Relaxed structures: P42/mcm AgTaF6(110) on Fd-3m Si(110)

1 cell of AgTaF6(110) on 3 of Si(110), with [1-10] along [1-1-2]; the film is strained by +1.4% and −5.0% in the plane and +2.8% along its normal. The learned potential PET-MAD placed the film on the substrate, for up to three pairs of terminations. DFT then relaxed up to 6 Å on each side of the interface, with the rest of the substrate held and the rest of the film rigid, and the same atoms of each slab alone.

The interface (12 Ag, 72 F, 6 H, 72 Si and 12 Ta atoms), relaxed in r2SCAN+rVV10:
174
Lattice="3.8403 5.431 0 -7.6806 5.431 0 0 0 60.48" pbc="T T F"
H 0.008 2.223 7.523
H -5.749 4.58 7.523
H -1.909 4.58 7.523
H 1.932 4.58 7.523
H -3.832 7.654 7.523
H 0.008 7.654 7.523
Si 0.008 1.355 8.739
Si -5.753 5.451 8.738
Si -1.913 5.451 8.738
Si 1.927 5.451 8.738
Si -3.832 6.786 8.739
Si 0.008 6.786 8.739
Si -3.835 2.723 10.639
Si 0.006 2.723 10.639
Si -5.754 4.077 10.637
Si -1.914 4.077 10.637
Si 1.927 4.077 10.637
Si -3.835 8.154 10.639
Si 0.004 1.359 12.551
Si -5.758 5.435 12.552
Si -1.918 5.435 12.552
Si 1.922 5.435 12.552
Si -3.836 6.79 12.551
Si 0.004 6.79 12.551
Si -3.84 2.716 14.466
Si 0 2.716 14.466
Si -5.76 4.073 14.466
Si -1.92 4.073 14.466
Si 1.92 4.073 14.466
Si -3.84 8.146 14.466
Si 0 1.358 16.386
Si -5.76 5.431 16.386
Si -1.92 5.431 16.386
Si 1.92 5.431 16.386
Si -3.84 6.789 16.386
Si 0 6.789 16.386
Si -3.84 2.716 18.306
Si 0 2.716 18.306
Si -5.76 4.073 18.306
Si -1.92 4.073 18.306
Si 1.92 4.073 18.306
Si -3.84 8.146 18.306
Si 0 1.358 20.226
Si -5.76 5.431 20.226
Si -1.92 5.431 20.226
Si 1.92 5.431 20.226
Si -3.84 6.789 20.226
Si 0 6.789 20.226
Si -3.84 2.716 22.146
Si 0 2.716 22.146
Si -5.76 4.073 22.146
Si -1.92 4.073 22.146
Si 1.92 4.073 22.146
Si -3.84 8.146 22.146
Si 0 1.358 24.066
Si -5.76 5.431 24.066
Si -1.92 5.431 24.066
Si 1.92 5.431 24.066
Si -3.84 6.789 24.066
Si 0 6.789 24.066
Si -3.82 2.714 25.987
Si -0.011 2.68 26.008
Si -1.907 4.071 25.97
Si 1.894 4.066 26.006
Si -3.86 8.161 25.973
Si -1.916 9.491 25.992
Si -1.96 5.502 27.818
Si -0.065 1.185 27.896
Si -5.73 5.421 27.92
Si 0.016 6.768 27.906
Si -3.859 6.866 27.908
Si 1.848 5.284 28.027
Si 0.043 3.002 29.283
Si -3.735 2.872 29.691
Si -1.868 4.274 29.795
Si -2.004 9.362 29.751
Si 1.978 3.959 30.03
Si -3.821 7.906 30.007
F -5.852 4.878 31.203
F 0.291 7.411 31.172
Ag -2.638 6.121 31.276
F -0.361 0.871 31.513
Ag -0.029 4.5 31.531
F -3.746 4.164 32.661
F -5.783 6.996 32.712
F -3.949 9.352 32.708
F -1.596 2.748 32.924
Ta -7.001 5.602 32.928
F -1.408 7.497 33.159
Ta -3.407 2.44 33.312
F 0.774 6.007 33.293
F -5.796 4.773 34.142
F -0.405 0.814 34.279
F -1.714 4.991 34.628
F -3.37 2.69 35.129
F 1.294 3.166 35.124
F -4.179 7.097 35.171
F 0.366 5.512 36.284
F -1.739 7.05 36.394
F -4.193 9.517 36.381
Ag -5.516 3.942 36.47
Ta -1.504 5.162 36.508
Ta -5.264 7.909 36.466
Ag -1.383 0.991 36.598
F -1.099 3.302 36.6
F -6.379 6.355 36.582
F -3.373 4.895 36.708
F 1.382 3.312 37.858
F -4.12 7.22 37.855
F -3.28 2.561 38.182
F -1.369 5.266 38.402
F -0.535 0.606 38.729
F -6.036 4.51 38.728
Ta -3.287 2.556 40.09
F -1.406 2.851 40.096
Ag 0.651 3.839 40.092
F -3.602 4.426 40.098
Ta -7.128 5.271 40.091
F 0.865 6.117 40.089
Ag -3.386 6.707 40.089
F -5.998 6.815 40.096
F -1.327 7.692 40.087
F -4.416 9.158 40.087
F -0.538 0.596 41.456
F -6.041 4.504 41.452
F -1.36 5.276 41.779
F -3.289 2.551 41.999
F 1.385 3.322 42.327
F -4.116 7.225 42.326
Ag -1.269 1.124 43.69
F -1.055 3.401 43.687
Ag -5.306 3.992 43.687
F -3.247 4.977 43.685
Ta -1.367 5.271 43.688
F 0.514 5.567 43.694
F -6.336 6.442 43.685
F -1.682 7.142 43.695
Ta -5.208 7.987 43.688
F -4.078 9.53 43.694
F -4.12 7.22 45.05
F 1.382 3.312 45.054
F -3.28 2.561 45.377
F -1.369 5.266 45.597
F -0.535 0.606 45.925
F -6.036 4.51 45.924
Ta -3.285 2.547 47.279
F -1.407 2.861 47.295
F -3.619 4.422 47.309
Ta -7.131 5.266 47.267
F 0.882 6.102 47.269
F -6.027 6.826 47.315
F -1.325 7.668 47.278
F -4.393 9.134 47.285
Ag 0.702 3.801 47.429
Ag -3.439 6.732 47.417
F -0.547 0.595 48.63
F -6.055 4.48 48.63
F -3.286 2.526 49.187
F -1.349 5.275 49.185
F 1.394 3.32 49.703
F -4.137 7.22 49.693
Ag -1.216 1.078 50.837
Ag -5.364 4.017 50.835
F -6.332 6.401 51.031
F -1.076 3.368 51.063
F -3.249 4.906 51.057
Ta -1.366 5.262 51.098
F 0.517 5.619 51.096
F -1.659 7.157 51.089
Ta -5.212 7.978 51.102
F -4.089 9.551 51.053
F 1.374 3.31 52.409
F -4.124 7.187 52.398
F -1.382 5.245 52.964

The strained slab of P42/mcm AgTaF6(110) alone (12 Ag, 72 F and 12 Ta atoms), relaxed in r2SCAN+rVV10:
96
Lattice="3.8403 5.431 0 -7.6806 5.431 0 0 0 35.84" pbc="T T F"
F 0.623 7.252 6.957
F -6.293 4.525 7.189
F 2.657 5.272 7.677
F -3.533 4.254 8.121
F 1.042 1.486 8.296
F -1.431 7.625 8.604
Ta -3.374 2.438 8.711
Ta -7.256 5.133 8.665
Ag 0.716 3.813 8.835
F -1.489 2.732 8.861
Ag -3.439 6.378 9.014
F -4.007 8.789 9.122
F 0.655 6.075 9.363
F -5.74 4.877 9.828
F -0.498 0.4 10.201
F -3.63 2.971 10.535
F -1.74 5.215 10.559
F 1.34 3.108 11.054
F -4.194 6.942 11.161
Ag -5.464 3.936 12.137
F 0.376 5.459 12.29
Ag -1.33 0.96 12.416
F -1.135 3.296 12.355
F -4.155 9.38 12.355
Ta -1.505 5.163 12.46
F -6.402 6.287 12.508
F -1.755 7.052 12.476
Ta -5.268 7.825 12.459
F -3.361 4.833 12.659
F 1.358 3.204 13.808
F -4.144 7.112 13.805
F -3.305 2.453 14.132
F -1.393 5.158 14.352
F -0.559 0.498 14.679
F -6.06 4.402 14.678
Ta -3.311 2.448 16.04
F -1.43 2.744 16.046
Ag 0.627 3.732 16.042
F -3.626 4.319 16.048
Ta -7.152 5.163 16.041
F 0.841 6.009 16.04
Ag -3.41 6.6 16.039
F -6.022 6.707 16.046
F -1.351 7.585 16.037
F -4.44 9.05 16.037
F -0.562 0.488 17.406
F -6.065 4.396 17.402
F -1.384 5.168 17.729
F -3.313 2.443 17.949
F 1.361 3.214 18.277
F -4.14 7.118 18.276
Ag -1.293 1.016 19.64
F -1.079 3.293 19.637
Ag -5.33 3.884 19.637
F -3.271 4.869 19.635
Ta -1.391 5.164 19.638
F 0.49 5.459 19.644
F -6.36 6.334 19.635
F -1.706 7.034 19.645
Ta -5.232 7.879 19.638
F -4.102 9.422 19.644
F 1.358 3.204 21.004
F -4.144 7.112 21
F -3.305 2.453 21.327
F -1.393 5.158 21.547
F -0.559 0.498 21.875
F -6.06 4.402 21.874
Ta -3.309 2.439 23.229
F -1.431 2.754 23.245
Ta -7.155 5.158 23.217
F 0.858 5.994 23.219
F -1.349 7.56 23.228
F -4.417 9.026 23.235
F -3.643 4.315 23.259
F -6.051 6.718 23.265
Ag 0.678 3.694 23.379
Ag -3.463 6.625 23.367
F -0.571 0.487 24.58
F -6.079 4.372 24.58
F -3.31 2.418 25.137
F -1.373 5.168 25.135
F -4.161 7.112 25.643
F 1.37 3.212 25.653
Ag -1.24 0.971 26.787
Ag -5.388 3.909 26.785
F -1.1 3.26 27.013
F -3.273 4.798 27.008
Ta -1.39 5.154 27.048
F 0.493 5.511 27.046
F -6.356 6.293 26.981
F -1.683 7.049 27.039
F -4.113 9.444 27.003
Ta -5.236 7.87 27.052
F -4.148 7.079 28.348
F 1.35 3.203 28.359
F -1.406 5.137 28.914
